Relaxed structures: RbNa2Au3Bi2

In RbNa2Au3Bi2, a fraction x of the Bi atoms was replaced by Sb. Every composition used one cell of 8 atoms with 2 of these sites, and the atoms and the lattice relaxed.

RbNa2Au3Bi2 (R-3m), relaxed in SOGGA11 (VASP):
{"group": "R-3m", "cell": {"a": 6.035, "c": 22.479}, "sites": [["Au", "9d", 0, 0.5, 0.5], ["Bi", "6c", 0, 0, 0.2641], ["Na", "6c", 0, 0, 0.4227], ["Rb", "3a", 0, 0, 0]]}

RbNa2Au3Bi2 (R-3m), relaxed in r2SCAN (VASP):
{"group": "R-3m", "cell": {"a": 5.899, "c": 22.52}, "sites": [["Au", "9d", 0, 0.5, 0.5], ["Bi", "6c", 0, 0, 0.2655], ["Na", "6c", 0, 0, 0.4287], ["Rb", "3a", 0, 0, 0]]}

RbNa2Au3Bi2 (R-3m), relaxed in HSE06 (VASP):
{"group": "R-3m", "cell": {"a": 5.952, "c": 22.505}, "sites": [["Au", "9d", 0, 0.5, 0.5], ["Bi", "6c", 0, 0, 0.2644], ["Na", "6c", 0, 0, 0.4271], ["Rb", "3a", 0, 0, 0]]}

RbNa2Au3Bi2 (R-3m), relaxed in HSE12 (VASP):
{"group": "R-3m", "cell": {"a": 5.946, "c": 22.461}, "sites": [["Au", "9d", 0, 0.5, 0.5], ["Bi", "6c", 0, 0, 0.2641], ["Na", "6c", 0, 0, 0.4265], ["Rb", "3a", 0, 0, 0]]}

RbNa2Au3Bi2 (R-3m), relaxed in LDA (SIESTA):
{"group": "R-3m", "cell": {"a": 5.732, "c": 21.657}, "sites": [["Au", "9d", 0, 0.5, 0.5], ["Bi", "6c", 0, 0, 0.2722], ["Na", "6c", 0, 0, 0.4293], ["Rb", "3a", 0, 0, 0]]}

RbNa2Au3BiSb (R3m), relaxed in SOGGA11 (VASP):
{"group": "R3m", "cell": {"a": 6.023, "c": 22.199}, "sites": [["Au", "9b", 0.1671, 0.3342, 0.8315], ["Bi", "3a", 0, 0, 0.2635], ["Na", "3a", 0, 0, 0.4226], ["Na", "3a", 0, 0, 0.5806], ["Rb", "3a", 0, 0, 0.0012], ["Sb", "3a", 0, 0, 0.7376]]}

RbNa2Au3BiSb (R3m), relaxed in r2SCAN (VASP):
{"group": "R3m", "cell": {"a": 5.926, "c": 21.892}, "sites": [["Au", "9b", 0.1674, 0.3348, 0.8308], ["Bi", "3a", 0, 0, 0.2654], ["Na", "3a", 0, 0, 0.4281], ["Na", "3a", 0, 0, 0.5766], ["Rb", "3a", 0, 0, 0.0017], ["Sb", "3a", 0, 0, 0.7359]]}

RbNa2Au3BiSb (R3m), relaxed in HSE12 (VASP):
{"group": "R3m", "cell": {"a": 5.963, "c": 21.928}, "sites": [["Au", "9b", 0.1673, 0.3346, 0.8309], ["Bi", "3a", 0, 0, 0.2639], ["Na", "3a", 0, 0, 0.4256], ["Na", "3a", 0, 0, 0.5787], ["Rb", "3a", 0, 0, 0.0016], ["Sb", "3a", 0, 0, 0.7373]]}

RbNa2Au3BiSb (R3m), relaxed in LDA (SIESTA):
{"group": "R3m", "cell": {"a": 5.739, "c": 21.265}, "sites": [["Au", "9b", 0.0005, 0.5003, 0.5018], ["Bi", "3a", 0, 0, 0.7283], ["Na", "3a", 0, 0, 0.4261], ["Na", "3a", 0, 0, 0.5717], ["Rb", "3a", 0, 0, 0.9983], ["Sb", "3a", 0, 0, 0.2701]]}

RbNa2Au3Sb2 (R-3m), relaxed in SOGGA11 (VASP):
{"group": "R-3m", "cell": {"a": 6.006, "c": 21.971}, "sites": [["Au", "9d", 0, 0.5, 0.5], ["Na", "6c", 0, 0, 0.4188], ["Rb", "3a", 0, 0, 0], ["Sb", "6c", 0, 0, 0.2617]]}

RbNa2Au3Sb2 (R-3m), relaxed in r2SCAN (VASP):
{"group": "R-3m", "cell": {"a": 5.939, "c": 21.441}, "sites": [["Au", "9d", 0, 0.5, 0.5], ["Na", "6c", 0, 0, 0.423], ["Rb", "3a", 0, 0, 0], ["Sb", "6c", 0, 0, 0.2636]]}

RbNa2Au3Sb2 (R-3m), relaxed in HSE06 (VASP):
{"group": "R-3m", "cell": {"a": 5.981, "c": 21.501}, "sites": [["Au", "9d", 0, 0.5, 0.5], ["Na", "6c", 0, 0, 0.4212], ["Rb", "3a", 0, 0, 0], ["Sb", "6c", 0, 0, 0.2625]]}

RbNa2Au3Sb2 (R-3m), relaxed in HSE12 (VASP):
{"group": "R-3m", "cell": {"a": 5.974, "c": 21.473}, "sites": [["Au", "9d", 0, 0.5, 0.5], ["Na", "6c", 0, 0, 0.4206], ["Rb", "3a", 0, 0, 0], ["Sb", "6c", 0, 0, 0.2623]]}

RbNa2Au3Sb2 (R-3m), relaxed in LDA (SIESTA):
{"group": "R-3m", "cell": {"a": 5.75, "c": 20.891}, "sites": [["Au", "9d", 0, 0.5, 0.5], ["Na", "6c", 0, 0, 0.4252], ["Rb", "3a", 0, 0, 0], ["Sb", "6c", 0, 0, 0.2695]]}
